Relaxed structures from a DFT study of these cases:
- bis(cyclopentadienyl)cobalt adsorbed on a full inhibitor layer of acetic acid (bound by AcOH + OH* → C2H3O2* + H2O; 3.4 per nm²) on amorphous SiO2 with 4.1 OH per nm²
- the reaction [C2H3O2]* + CoCp2 → C5H5* + [C2H3O2]Co(C5H5) (CoCp2 = bis(cyclopentadienyl)cobalt) at a full inhibitor layer of acetic acid (bound by AcOH + OH* → C2H3O2* + H2O; 3.4 per nm²) on amorphous SiO2 with 4.1 OH per nm²
- the reaction O-H* + CoCp2 → O-Co(C5H5)* + CpH (CoCp2 = bis(cyclopentadienyl)cobalt) at a full inhibitor layer of acetic acid (bound by AcOH + OH* → C2H3O2* + H2O; 3.4 per nm²) on amorphous SiO2 with 4.1 OH per nm²
- bis(cyclopentadienyl)cobalt adsorbed on a full inhibitor layer of acetic acid (bound by AcOH + OH* → C2H3O2* + H2O; 3.4 per nm²), less one molecule per cell, on amorphous SiO2 with 4.1 OH per nm²
- the reaction O-H* + CoCp2 → O-Co(C5H5)* + CpH (CoCp2 = bis(cyclopentadienyl)cobalt) at a full inhibitor layer of acetic acid (bound by AcOH + OH* → C2H3O2* + H2O; 3.4 per nm²), less one molecule per cell, on amorphous SiO2 with 4.1 OH per nm²
- the reaction [C2H3O2]* + CoCp2 → C5H5* + [C2H3O2]Co(C5H5) (CoCp2 = bis(cyclopentadienyl)cobalt) at a full inhibitor layer of acetic acid (bound by AcOH + OH* → C2H3O2* + H2O; 3.4 per nm²), less one molecule per cell, on amorphous SiO2 with 4.1 OH per nm²

They can include metastable forms and reference structures, such as a clean host or a free molecule. Learned potentials proposed many of the starting structures, and made any amorphous part.

A slab (C10H22O65Si29), relaxed in r2SCAN+rVV10 with the first 34 atoms held:
126
Lattice="12.0481 0 0 -0.1842 12.0409 0 0 0 27.5" pbc="T T F"
H 6.495 8.504 6
H 1.397 2.37 6.221
H 5.891 4.253 6.189
H 11.44 11.547 6.235
O 0.269 11.591 6.618
O 0.771 2.226 6.933
O 8.161 3.645 7.092
H 10.633 4.226 7.212
Si 6.606 3.958 7.436
Si 6.571 8.685 7.449
Si 0.771 0.764 7.654
O 7.192 10.182 7.743
H 2.94 4.14 7.884
Si 9.444 3.98 8.027
O 5.941 2.668 8.148
O 7.549 7.546 8.092
O 5.076 8.57 8.086
O 2.237 0.405 8.21
O 6.488 5.182 8.481
O 9.145 0.083 8.704
O 11.695 0.874 8.784
O 9.067 5.368 8.81
O 3.884 10.753 8.875
O 9.703 2.679 8.951
Si 7.654 6.183 8.968
Si 7.948 10.878 9
Si 3.326 0.06 9.347
Si 10.2 1.178 9.301
Si 4.285 9.267 9.312
O 8.806 9.659 9.647
O 2.968 8.441 9.835
O 6.863 11.426 10.101
O 5.329 9.28 10.562
O 2.308 11.819 10.685
Si 2.996 4.289 9.33
O 2.953 5.88 9.498
O 4.47 1.168 9.66
Si 5.353 2.522 9.657
O 4.373 3.754 9.985
O 1.794 3.54 10.124
O 7.303 6.456 10.518
Si 2.83 7.032 10.592
O 6.54 2.651 10.765
O 10.344 1.103 10.906
Si 9.202 9.473 11.216
O 1.39 6.827 11.327
O 10.69 9.984 11.498
O 11.746 3.282 11.584
O 4.126 7.036 11.584
Si 1.319 3.296 11.656
O 9.004 7.96 11.731
Si 7.107 11.481 11.712
O 9.051 3.173 11.764
Si 10.463 2.366 11.926
Si 4.971 8.401 11.921
Si 7.602 2.462 11.968
Si 7.666 7.075 11.958
Si 2 0.275 12.14
O 7.905 0.88 12.062
O 8.195 10.374 12.091
O 1.965 1.912 12.228
O 0.312 11.798 12.308
O 6.405 7.95 12.521
O 1.774 4.578 12.582
O 5.878 11.252 12.743
Si 1.206 6.101 12.774
Si 11.43 10.594 12.801
O 3.998 9.236 12.898
O 7.974 5.917 13.028
O 2.761 11.588 13.231
O 0.252 9.344 13.348
O 10.746 1.812 13.414
O 7.059 2.857 13.448
O 11.783 5.995 13.466
O 1.957 7.165 13.762
O 10.352 11.235 13.861
H 5.67 4.848 14.006
Si 3.353 10.275 13.971
H 5.08 6.471 14.334
Si 10.237 0.688 14.445
Si 1.154 8.47 14.374
Si 5.894 11.363 14.384
Si 8.565 5.713 14.518
O 9.227 4.248 14.605
O 6.124 0.867 14.796
O 8.698 1.051 14.775
Si 7.334 1.925 14.762
H 0.469 3.387 14.76
C 5.235 5.485 14.777
O 9.712 6.832 14.829
O 2.289 9.477 14.902
O 7.164 10.463 14.925
Si 11.282 6.494 14.954
O 4.534 10.741 14.956
H 4.28 5.084 15.106
H 1.771 4.496 15.18
O 0.951 0.171 15.284
O 0.086 7.813 15.407
H 9.376 3.889 15.515
C 1.076 3.76 15.587
O 7.435 5.978 15.667
H 9.428 9.552 15.738
O 10.956 0.834 15.922
H 1.649 2.949 16.03
C 6.146 5.618 15.955
O 7.166 2.816 16.12
O 11.451 5.401 16.144
C 0.201 0.508 16.17
C 7.6 10.529 16.222
H 8.211 8.515 16.445
C 8.652 9.513 16.503
C 0.202 4.4 16.618
O 9.173 3.227 17.029
O 7.153 11.33 17.001
O 5.819 5.486 17.099
C 8.001 2.968 17.184
H 9.067 9.672 17.494
C 0.545 0.639 17.612
H 1.569 0.32 17.783
O 0.146 4.089 17.77
H 0.411 1.681 17.918
H 11.9 0.045 18.209
H 6.887 1.807 18.538
C 7.309 2.813 18.484
H 6.481 3.523 18.521
H 8.004 2.987 19.3

A slab (C20CoH32O65Si29, net moment 1 μB), relaxed in r2SCAN+rVV10 with the first 34 atoms held:
147
Lattice="12.0481 0 0 -0.1842 12.0409 0 0 0 30" pbc="T T F"
H 6.495 8.504 6
H 1.397 2.37 6.221
H 5.891 4.253 6.189
H 11.44 11.547 6.235
O 0.269 11.591 6.618
O 0.771 2.226 6.933
O 8.161 3.645 7.092
H 10.633 4.226 7.212
Si 6.606 3.958 7.436
Si 6.571 8.685 7.449
Si 0.771 0.764 7.654
O 7.192 10.182 7.744
H 2.94 4.14 7.884
Si 9.444 3.98 8.027
O 5.941 2.668 8.148
O 7.549 7.546 8.092
O 5.076 8.57 8.086
O 2.237 0.405 8.21
O 6.488 5.182 8.481
O 9.145 0.083 8.704
O 11.695 0.874 8.784
O 9.067 5.368 8.81
O 3.884 10.753 8.875
O 9.703 2.679 8.951
Si 7.654 6.183 8.968
Si 7.948 10.878 9.001
Si 3.326 0.06 9.346
Si 10.2 1.178 9.301
Si 4.285 9.267 9.312
O 8.806 9.659 9.647
O 2.968 8.441 9.835
O 6.863 11.426 10.101
O 5.329 9.28 10.562
O 2.308 11.819 10.685
Si 3.004 4.303 9.333
O 2.968 5.895 9.497
O 4.465 1.17 9.663
Si 5.355 2.522 9.657
O 4.382 3.759 9.984
O 1.807 3.567 10.143
O 7.313 6.459 10.518
Si 2.827 7.031 10.61
O 6.547 2.634 10.76
O 10.361 1.121 10.907
Si 9.223 9.481 11.208
O 1.41 6.779 11.373
O 10.708 10.023 11.468
O 11.768 3.304 11.594
O 4.137 7.04 11.59
O 9.056 3.191 11.746
Si 1.343 3.322 11.679
O 9.033 7.966 11.717
Si 7.127 11.483 11.708
Si 10.476 2.395 11.917
Si 7.688 7.091 11.948
Si 4.984 8.403 11.915
Si 7.615 2.466 11.961
Si 2.022 0.293 12.141
O 7.925 0.882 12.077
O 8.21 10.372 12.082
O 1.987 1.923 12.224
O 0.34 11.826 12.402
O 6.432 7.978 12.501
O 1.83 4.564 12.632
O 5.899 11.241 12.737
Si 11.413 10.613 12.8
Si 1.265 6.088 12.861
O 4.011 9.257 12.877
O 7.982 5.939 13.032
O 2.799 11.64 13.25
O 0.229 9.359 13.337
O 10.722 1.858 13.414
O 7.077 2.871 13.438
O 11.893 5.905 13.633
O 1.991 7.246 13.755
O 10.281 11.285 13.784
Si 3.387 10.297 13.951
H 5.366 5.886 14.079
Si 10.232 0.718 14.432
Si 1.156 8.522 14.374
Si 5.936 11.349 14.375
Si 8.601 5.835 14.521
H 3.581 4.034 14.706
O 9.789 6.922 14.722
O 6.163 0.85 14.777
Si 7.324 1.962 14.767
O 9.167 4.342 14.758
H 5.36 7.491 14.78
O 8.73 1.143 14.875
O 2.296 9.546 14.878
O 7.22 10.462 14.912
O 4.577 10.72 14.949
C 5.208 6.434 15.011
Si 11.332 6.509 15.069
H 2.292 2.988 15.254
H 4.2 6.268 15.383
O 0.131 7.866 15.433
C 3.235 3.452 15.561
H 9.153 4.019 15.692
O 7.513 6.253 15.665
O 11.143 0.847 15.802
H 3.955 2.675 15.808
H 9.569 9.744 15.776
C 6.22 6.022 16.027
O -0.065 10.884 15.987
O 6.995 2.881 16.067
H 11.659 3.328 16.135
C 7.634 10.525 16.216
H 8.414 8.561 16.344
C 11.832 12.014 16.373
O 2.331 5.431 16.487
C 8.758 9.587 16.489
C 11.303 5.516 16.661
C 2.97 4.325 16.769
H 3.754 8.319 16.764
C 11.805 4.12 16.857
H 10.218 5.471 16.868
O 7.115 11.268 17.008
H 1.331 1.4 17.145
O 5.984 5.586 17.119
C 7.612 3.115 17.248
O 8.761 3.504 17.274
C 0.696 0.592 17.516
H 1.41 9.376 17.544
H 9.11 9.723 17.508
C 3.238 8.099 17.686
O 3.303 3.977 17.894
C 11.846 6.258 17.871
Co 1.796 6.602 17.857
H 1.127 11.89 18.015
C 0.35 4.01 18.061
C 2.008 8.667 18.097
H 12.031 1.039 18.208
H 11.35 7.161 18.206
H 5.764 3.305 18.262
C 6.743 2.846 18.417
H 6.589 1.764 18.474
H 0.799 3.127 18.483
H 4.529 6.521 18.608
C 0.388 5.301 18.72
C 3.669 7.166 18.688
H 7.212 3.208 19.327
C 1.658 8.041 19.328
C 2.712 7.15 19.712
H 0.532 5.411 19.785
H 0.75 8.214 19.887
H 2.726 6.517 20.585

A slab (C13H24O63Si29), relaxed in r2SCAN+rVV10 with the first 34 atoms held:
129
Lattice="12.0481 0 0 -0.1842 12.0409 0 0 0 30" pbc="T T F"
H 6.495 8.504 6
H 1.397 2.37 6.221
H 5.891 4.253 6.189
H 11.44 11.547 6.235
O 0.269 11.591 6.618
O 0.771 2.226 6.933
O 8.161 3.645 7.092
H 10.633 4.226 7.212
Si 6.606 3.958 7.436
Si 6.571 8.685 7.449
Si 0.771 0.764 7.654
O 7.192 10.182 7.744
H 2.94 4.14 7.884
Si 9.444 3.98 8.027
O 5.941 2.668 8.148
O 7.549 7.546 8.092
O 5.076 8.57 8.086
O 2.237 0.405 8.21
O 6.488 5.182 8.481
O 9.145 0.083 8.704
O 11.695 0.874 8.784
O 9.067 5.368 8.81
O 3.884 10.753 8.875
O 9.703 2.679 8.951
Si 7.654 6.183 8.968
Si 7.948 10.878 9.001
Si 3.326 0.06 9.346
Si 10.2 1.178 9.301
Si 4.285 9.267 9.312
O 8.806 9.659 9.647
O 2.968 8.441 9.835
O 6.863 11.426 10.101
O 5.329 9.28 10.562
O 2.308 11.819 10.685
Si 2.99 4.291 9.331
O 2.961 5.884 9.492
O 4.471 1.166 9.659
Si 5.349 2.523 9.656
O 4.367 3.752 9.986
O 1.787 3.556 10.133
O 7.318 6.451 10.524
Si 2.836 7.031 10.592
O 6.532 2.652 10.769
O 10.33 1.096 10.905
Si 9.205 9.477 11.215
O 1.402 6.835 11.327
O 10.69 10.001 11.479
O 11.74 3.27 11.586
O 4.136 7.032 11.579
Si 1.313 3.307 11.668
O 9.013 7.967 11.739
Si 7.105 11.477 11.71
O 9.043 3.172 11.76
Si 10.454 2.36 11.922
Si 4.975 8.398 11.92
Si 7.596 2.46 11.967
Si 7.68 7.074 11.964
Si 2 0.289 12.136
O 7.893 0.878 12.071
O 8.198 10.377 12.092
O 1.979 1.925 12.226
O 0.302 11.835 12.291
O 6.413 7.947 12.519
O 1.744 4.59 12.594
O 5.874 11.24 12.739
Si 1.185 6.116 12.775
Si 11.443 10.609 12.772
O 3.998 9.228 12.901
O 8 5.926 13.046
O 2.754 11.585 13.224
O 0.3 9.377 13.288
O 10.716 1.799 13.408
O 11.73 6.089 13.396
O 7.062 2.852 13.455
O 1.934 7.171 13.777
H 5.643 4.919 13.916
O 10.371 11.221 13.861
Si 3.343 10.271 13.965
H 5.126 6.55 14.31
Si 10.234 0.669 14.441
Si 1.137 8.489 14.357
Si 5.884 11.35 14.378
Si 8.57 5.677 14.537
O 9.234 4.208 14.612
C 5.217 5.537 14.706
O 6.119 0.854 14.792
O 8.692 1.021 14.784
Si 7.334 1.903 14.755
H 11.786 3.363 14.819
O 9.715 6.765 14.928
O 2.275 9.49 14.905
O 7.152 10.449 14.925
H 4.23 5.176 14.985
Si 11.316 6.485 14.953
O 4.523 10.736 14.954
O 0.983 0.396 15.213
H 2.27 3.016 15.448
O 0.015 7.894 15.365
H 9.356 3.838 15.521
C 0.318 3.957 15.509
O 7.412 5.891 15.675
H 9.429 9.55 15.712
C 1.621 3.793 15.832
O 10.95 0.828 15.921
C 6.104 5.57 15.908
C 0.233 0.663 16.12
O 7.164 2.786 16.122
C 11.841 5.172 16.201
C 7.596 10.514 16.215
H 8.223 8.503 16.422
C 8.658 9.503 16.482
C 2.018 4.827 16.774
H 10.955 4.966 16.817
O 5.742 5.389 17.038
C 0.959 5.631 17.017
O 7.152 11.307 17.005
O 9.136 3.24 17.076
C 7.965 2.946 17.197
H 3.007 4.932 17.2
C 0.613 0.852 17.548
H 9.081 9.661 17.47
H 1.673 0.66 17.68
H 0.934 6.492 17.668
H 0.377 1.878 17.837
H 0.017 0.191 18.179
H 6.86 1.737 18.514
C 7.249 2.757 18.482
H 6.399 3.441 18.504
H 7.917 2.942 19.317

A molecule (C7CoH8O2, net moment 1 μB), relaxed in r2SCAN+rVV10:
18
C7CoH8O2
C 1.685 -2.253 -2.146
C 1.308 -1.156 -1.184
O 0.012 -1.129 -0.92
O 2.107 -0.378 -0.703
H 1.387 -3.22 -1.737
H 2.755 -2.239 -2.328
H 1.144 -2.123 -3.084
Co -0.902 -0.031 0.146
C -1.491 1.974 0.377
C -2.137 1.155 1.35
C -1.14 0.531 2.158
C 0.12 0.892 1.636
C -0.099 1.794 0.523
H -1.983 2.562 -0.382
H -3.204 1.028 1.457
H -1.323 -0.155 2.971
H 1.084 0.537 1.965
H 0.677 2.211 -0.099

A molecule (C7CoH8O2, net moment 3 μB), relaxed in r2SCAN+rVV10:
18
C7CoH8O2
C 1.593 -2.146 -2.454
C 1.144 -1.094 -1.474
O -0.01 -1.381 -0.893
O 1.778 -0.082 -1.24
H 1.695 -3.103 -1.942
H 2.539 -1.862 -2.907
H 0.832 -2.278 -3.224
Co -0.75 -0.253 0.337
C -1.136 1.918 0.429
C -2.077 1.16 1.182
C -1.363 0.49 2.221
C 0.011 0.841 2.097
C 0.144 1.725 1
H -1.356 2.515 -0.442
H -3.143 1.121 1.015
H -1.79 -0.147 2.98
H 0.817 0.476 2.715
H 1.073 2.099 0.602

A molecule (C7CoH8O2, net moment 1 μB), relaxed in r2SCAN+rVV10:
18
C7CoH8O2
C -0.603 -1.268 -3.18
C -0.341 -0.73 -1.817
O -0.927 0.32 -1.396
O 0.479 -1.285 -1.018
H -0.077 -2.207 -3.33
H -0.274 -0.538 -3.921
H -1.675 -1.405 -3.316
Co 0.099 0.143 0.244
C -0.166 1.752 1.469
C -0.855 0.617 2.02
C 0.095 -0.398 2.24
C 1.38 0.103 1.831
C 1.22 1.447 1.402
H -0.629 2.672 1.149
H -1.92 0.539 2.173
H -0.107 -1.398 2.592
H 2.303 -0.456 1.836
H 1.997 2.092 1.022

A molecule (C7CoH8O2, net moment 1 μB), relaxed in r2SCAN+rVV10:
18
C7CoH8O2
C -1.563 -1.651 -2.629
C -0.859 -0.964 -1.511
O -0.9 -1.415 -0.321
O -0.208 0.114 -1.691
H -1.539 -2.729 -2.482
H -1.123 -1.374 -3.583
H -2.609 -1.336 -2.623
Co 0.204 0.093 0.207
C 0.252 1.931 1.155
C -0.204 0.944 2.049
C 0.815 -0.066 2.147
C 1.92 0.333 1.349
C 1.557 1.54 0.695
H -0.301 2.795 0.822
H -1.17 0.912 2.527
H 0.742 -0.977 2.72
H 2.835 -0.22 1.205
H 2.15 2.069 -0.035

A slab (C18CoH30O64Si29, net moment 1 μB), relaxed in r2SCAN+rVV10 with the first 34 atoms held:
142
Lattice="12.0481 0 0 -0.1842 12.0409 0 0 0 27.5" pbc="T T F"
H 6.495 8.504 6
H 1.397 2.37 6.221
H 5.891 4.253 6.189
H 11.44 11.547 6.235
O 0.269 11.591 6.618
O 0.771 2.226 6.933
O 8.161 3.645 7.092
H 10.633 4.226 7.212
Si 6.606 3.958 7.436
Si 6.571 8.685 7.449
Si 0.771 0.764 7.654
O 7.192 10.182 7.743
H 2.94 4.14 7.884
Si 9.444 3.98 8.027
O 5.941 2.668 8.148
O 7.549 7.546 8.092
O 5.076 8.57 8.086
O 2.237 0.405 8.21
O 6.488 5.182 8.481
O 9.145 0.083 8.704
O 11.695 0.874 8.784
O 9.067 5.368 8.81
O 3.884 10.753 8.875
O 9.703 2.679 8.951
Si 7.654 6.183 8.968
Si 7.948 10.878 9
Si 3.326 0.06 9.347
Si 10.2 1.178 9.301
Si 4.285 9.267 9.312
O 8.806 9.659 9.647
O 2.968 8.441 9.835
O 6.863 11.426 10.101
O 5.329 9.28 10.562
O 2.308 11.819 10.685
Si 3 4.298 9.327
O 3.01 5.893 9.464
O 4.472 1.164 9.662
Si 5.351 2.522 9.656
O 4.366 3.746 9.988
O 1.788 3.583 10.133
O 7.314 6.461 10.518
Si 2.846 7.022 10.576
O 6.537 2.667 10.761
O 10.337 1.102 10.907
Si 9.199 9.495 11.22
O 1.406 6.774 11.283
O 10.68 10.028 11.506
O 11.741 3.274 11.575
O 4.131 7.035 11.584
Si 1.312 3.311 11.662
O 9.013 7.981 11.738
Si 7.101 11.499 11.711
O 9.046 3.188 11.762
Si 10.454 2.367 11.927
Si 4.974 8.4 11.922
Si 7.595 2.481 11.966
Si 7.678 7.089 11.951
Si 2.005 0.289 12.135
O 7.896 0.9 12.052
O 8.186 10.388 12.094
O 1.973 1.921 12.209
O 0.319 11.821 12.36
O 6.411 7.947 12.518
O 1.751 4.571 12.613
O 5.868 11.286 12.741
Si 1.215 6.106 12.761
Si 11.405 10.625 12.821
O 3.999 9.254 12.882
O 8.003 5.93 13.02
O 2.742 11.607 13.256
O 10.712 1.834 13.42
O 7.045 2.889 13.444
O 11.749 6.072 13.373
O 0.196 9.367 13.391
O 1.951 7.239 13.678
H 5.357 5.285 13.812
O 10.368 11.279 13.898
Si 3.359 10.276 13.963
Si 1.144 8.482 14.362
Si 5.884 11.395 14.382
Si 10.215 0.726 14.488
Si 8.527 5.728 14.529
O 8.645 1.053 14.739
O 9.122 4.23 14.681
O 6.088 0.903 14.804
Si 7.31 1.952 14.755
C 5.041 5.597 14.811
H 4.055 6.051 14.769
Si 11.308 6.483 14.892
O 9.723 6.774 14.902
O 2.27 9.505 14.891
O 7.172 10.511 14.906
O 4.526 10.763 14.949
H 9.764 4.089 15.39
H 5.016 4.695 15.425
C 6.035 6.556 15.37
O 0.111 7.771 15.411
O 1.641 5.06 15.521
O 7.291 5.998 15.556
O 5.83 7.688 15.698
H 9.442 9.708 15.822
O 10.961 0.869 15.913
H 2.173 0.002 15.995
O 11.498 5.212 15.952
O 7.127 2.838 16.133
C 0.692 4.666 16.154
C 7.512 10.506 16.227
H 8.238 8.54 16.346
H 10.469 1.439 16.524
C 8.615 9.551 16.516
H 0.523 2.628 16.628
C 2.358 0.362 16.995
H 4.545 0.849 16.962
H 4.204 9.289 17.028
O 6.951 11.216 17.025
O 9.129 2.739 17.162
C 7.956 3.047 17.168
C 0.703 3.571 17.155
C 3.617 0.811 17.514
H 8.945 9.661 17.545
H 1.686 3.493 17.614
H 1.659 8.734 17.723
H 11.968 3.695 17.9
H 0.398 0.068 17.994
C 1.426 0.39 18.049
H 6.972 4.731 17.968
C 3.757 9.44 17.997
C 7.263 3.731 18.298
C 2.43 9.128 18.368
H 6.346 3.196 18.547
Co 2.835 11.203 18.6
C 3.427 1.233 18.863
C 4.438 9.977 19.148
C 2.095 0.903 19.217
H 7.92 3.8 19.158
H 5.463 10.315 19.155
H 4.191 1.598 19.53
C 2.255 9.577 19.709
H 1.645 1.033 20.19
C 3.52 10.033 20.212
H 1.335 9.534 20.274
H 3.702 10.427 21.2

A slab (C18CoH30O64Si29, net moment 1 μB), relaxed in r2SCAN+rVV10 with the first 34 atoms held:
142
Lattice="12.0481 0 0 -0.1842 12.0409 0 0 0 27.5" pbc="T T F"
H 6.495 8.504 6
H 1.397 2.37 6.221
H 5.891 4.253 6.189
H 11.44 11.547 6.235
O 0.269 11.591 6.618
O 0.771 2.226 6.933
O 8.161 3.645 7.092
H 10.633 4.226 7.212
Si 6.606 3.958 7.436
Si 6.571 8.685 7.449
Si 0.771 0.764 7.654
O 7.192 10.182 7.743
H 2.94 4.14 7.884
Si 9.444 3.98 8.027
O 5.941 2.668 8.148
O 7.549 7.546 8.092
O 5.076 8.57 8.086
O 2.237 0.405 8.21
O 6.488 5.182 8.481
O 9.145 0.083 8.704
O 11.695 0.874 8.784
O 9.067 5.368 8.81
O 3.884 10.753 8.875
O 9.703 2.679 8.951
Si 7.654 6.183 8.968
Si 7.948 10.878 9
Si 3.326 0.06 9.347
Si 10.2 1.178 9.301
Si 4.285 9.267 9.312
O 8.806 9.659 9.647
O 2.968 8.441 9.835
O 6.863 11.426 10.101
O 5.329 9.28 10.562
O 2.308 11.819 10.685
Si 2.997 4.301 9.334
O 2.973 5.895 9.489
O 4.469 1.168 9.663
Si 5.354 2.524 9.66
O 4.373 3.755 9.983
O 1.794 3.592 10.158
O 7.3 6.474 10.512
Si 2.842 7.031 10.599
O 6.536 2.655 10.775
O 10.347 1.099 10.906
Si 9.218 9.478 11.209
O 1.421 6.812 11.359
O 10.712 9.997 11.454
O 11.75 3.277 11.592
O 4.143 7.036 11.586
Si 1.321 3.315 11.688
O 9.016 7.967 11.732
Si 7.119 11.478 11.71
O 9.057 3.169 11.754
Si 10.469 2.359 11.936
Si 7.668 7.092 11.949
Si 4.978 8.405 11.921
Si 7.609 2.465 11.971
Si 2.019 0.296 12.135
O 7.898 0.881 12.068
O 8.217 10.381 12.086
O 1.993 1.925 12.211
O 0.332 11.83 12.36
O 6.416 7.972 12.523
O 1.755 4.574 12.652
O 5.896 11.226 12.745
Si 1.218 6.105 12.818
Si 11.435 10.6 12.767
O 3.991 9.235 12.894
O 7.95 5.918 13.01
O 2.777 11.608 13.235
O 0.289 9.355 13.281
O 10.744 1.802 13.418
O 7.098 2.857 13.467
O 11.771 6.05 13.467
O 1.955 7.186 13.803
O 10.352 11.212 13.822
H 5.667 4.869 14.034
Si 3.369 10.285 13.961
H 5.061 6.472 14.424
Si 1.151 8.508 14.359
Si 5.923 11.348 14.382
Si 10.294 0.662 14.468
O 9.286 4.288 14.549
Si 8.567 5.724 14.485
O 6.167 0.852 14.789
O 8.739 1.023 14.789
Si 7.384 1.901 14.76
C 5.238 5.474 14.833
O 9.671 6.893 14.785
Si 11.248 6.579 14.924
O 2.272 9.532 14.897
O 7.186 10.448 14.941
O 4.553 10.734 14.95
H 1.642 0.735 15.155
H 4.298 5.044 15.17
H 9.468 3.898 15.434
O 0.034 7.911 15.38
H 0.547 3.177 15.548
C 2.107 1.575 15.645
O 7.466 5.939 15.672
O 11.157 0.618 15.818
H 9.511 9.726 15.824
C 1.521 2.836 15.871
C 6.177 5.591 15.988
O 7.249 2.785 16.136
O 11.531 5.453 16.079
C 7.596 10.551 16.242
H 4.078 0.733 16.311
H 11.465 1.386 16.312
C 3.4 1.57 16.277
H 8.338 8.582 16.443
C 8.705 9.605 16.55
C 2.446 3.607 16.658
C 3.64 2.856 16.824
O 9.294 3.185 16.962
H 2.261 4.6 17.037
O 7.086 11.325 17.01
O 5.887 5.458 17.143
C 8.12 2.936 17.157
H 4.513 3.173 17.37
C 11.312 5.522 17.44
H 9.303 6.248 17.487
H 10.527 7.515 17.513
H 9.062 9.776 17.561
Co 1.952 1.89 17.698
C 10.284 6.518 17.884
H 0.056 11.667 17.992
O 11.917 4.794 18.165
H 6.97 1.845 18.549
C 7.481 2.808 18.489
C 0.733 0.401 18.559
H 11.295 2.069 18.593
H 6.723 3.591 18.577
C 0.217 1.676 18.859
H 10.248 6.528 18.97
H 2.569 11.553 18.954
C 2.08 0.35 19.059
H 8.223 2.906 19.275
C 1.24 2.408 19.563
C 2.353 1.556 19.759
H 1.147 3.429 19.895
H 3.281 1.817 20.243

A slab (C18CoH30O64Si29, net moment 1 μB), relaxed in r2SCAN+rVV10 with the first 34 atoms held:
142
Lattice="12.0481 0 0 -0.1842 12.0409 0 0 0 27.5" pbc="T T F"
H 6.495 8.504 6
H 1.397 2.37 6.221
H 5.891 4.253 6.189
H 11.44 11.547 6.235
O 0.269 11.591 6.618
O 0.771 2.226 6.933
O 8.161 3.645 7.092
H 10.633 4.226 7.212
Si 6.606 3.958 7.436
Si 6.571 8.685 7.449
Si 0.771 0.764 7.654
O 7.192 10.182 7.743
H 2.94 4.14 7.884
Si 9.444 3.98 8.027
O 5.941 2.668 8.148
O 7.549 7.546 8.092
O 5.076 8.57 8.086
O 2.237 0.405 8.21
O 6.488 5.182 8.481
O 9.145 0.083 8.704
O 11.695 0.874 8.784
O 9.067 5.368 8.81
O 3.884 10.753 8.875
O 9.703 2.679 8.951
Si 7.654 6.183 8.968
Si 7.948 10.878 9
Si 3.326 0.06 9.347
Si 10.2 1.178 9.301
Si 4.285 9.267 9.312
O 8.806 9.659 9.647
O 2.968 8.441 9.835
O 6.863 11.426 10.101
O 5.329 9.28 10.562
O 2.308 11.819 10.685
Si 2.997 4.302 9.327
O 3.003 5.897 9.462
O 4.472 1.164 9.665
Si 5.35 2.525 9.657
O 4.363 3.747 9.987
O 1.785 3.592 10.137
O 7.316 6.462 10.519
Si 2.845 7.023 10.58
O 6.534 2.669 10.764
O 10.332 1.102 10.908
Si 9.207 9.492 11.216
O 1.409 6.773 11.298
O 10.694 10.021 11.489
O 11.737 3.274 11.571
O 4.135 7.034 11.58
Si 1.308 3.318 11.666
O 9.016 7.983 11.738
Si 7.111 11.498 11.708
O 9.044 3.189 11.767
Si 10.452 2.369 11.927
Si 4.981 8.393 11.92
Si 7.59 2.488 11.971
Si 7.685 7.082 11.956
Si 2.004 0.296 12.131
O 7.886 0.904 12.059
O 8.205 10.398 12.094
O 1.974 1.926 12.208
O 0.32 11.828 12.357
O 6.419 7.948 12.521
O 1.739 4.57 12.628
O 5.882 11.261 12.743
Si 1.216 6.109 12.78
Si 11.412 10.622 12.805
O 4.003 9.251 12.883
O 8.047 5.923 13.011
O 2.746 11.615 13.255
O 10.716 1.831 13.419
O 11.752 6.079 13.401
O 0.214 9.374 13.379
O 7.047 2.887 13.453
O 1.956 7.244 13.691
O 10.362 11.267 13.876
Si 3.355 10.279 13.951
Si 1.144 8.487 14.364
Si 5.888 11.393 14.376
Si 10.227 0.714 14.478
Si 8.53 5.754 14.536
O 8.655 1.036 14.739
O 9.084 4.251 14.738
O 6.093 0.897 14.791
Si 7.322 1.946 14.754
Si 11.302 6.499 14.917
O 9.717 6.809 14.912
O 2.274 9.514 14.896
O 4.53 10.755 14.943
O 7.153 10.5 14.953
O 7.176 6.143 15.413
O 0.104 7.8 15.418
H 9.46 4.037 15.606
O 1.642 5.081 15.575
H 9.519 9.812 15.809
O 11.003 0.808 15.891
O 11.499 5.255 15.997
O 7.178 2.766 16.173
C 0.681 4.698 16.197
C 7.594 10.596 16.237
H 1.849 11.981 16.155
H 8.361 8.62 16.342
H 10.574 1.403 16.524
C 8.704 9.641 16.515
H 0.472 2.66 16.653
H 4.972 5.65 16.727
C 7.076 5.919 16.743
H 4.381 1.112 16.787
H 4.584 9.697 17.049
O 7.114 11.376 17.023
C 2.288 0.362 17.116
O 9.205 2.657 17.137
H 5.483 7.288 17.074
C 7.998 2.675 17.246
C 0.671 3.593 17.19
C 5.717 6.239 17.266
C 3.534 1.005 17.449
O 8.01 5.5 17.388
H 9.052 9.757 17.537
H 1.653 3.491 17.648
H 2.133 8.803 17.72
H 11.935 3.726 17.933
C 4.15 9.744 18.035
C 1.437 0.413 18.245
H 0.439 0.007 18.306
H 5.664 6.044 18.333
C 2.841 9.264 18.392
C 7.245 2.585 18.524
H 6.437 3.315 18.531
H 6.792 1.589 18.564
Co 3.018 11.353 18.654
C 3.462 1.414 18.794
C 4.771 10.281 19.193
H 5.752 10.728 19.231
C 2.191 0.984 19.31
H 4.246 1.885 19.366
H 7.909 2.73 19.37
C 2.623 9.588 19.741
C 3.801 10.261 20.227
H 1.847 1.123 20.324
H 1.719 9.414 20.305
H 3.93 10.649 21.227
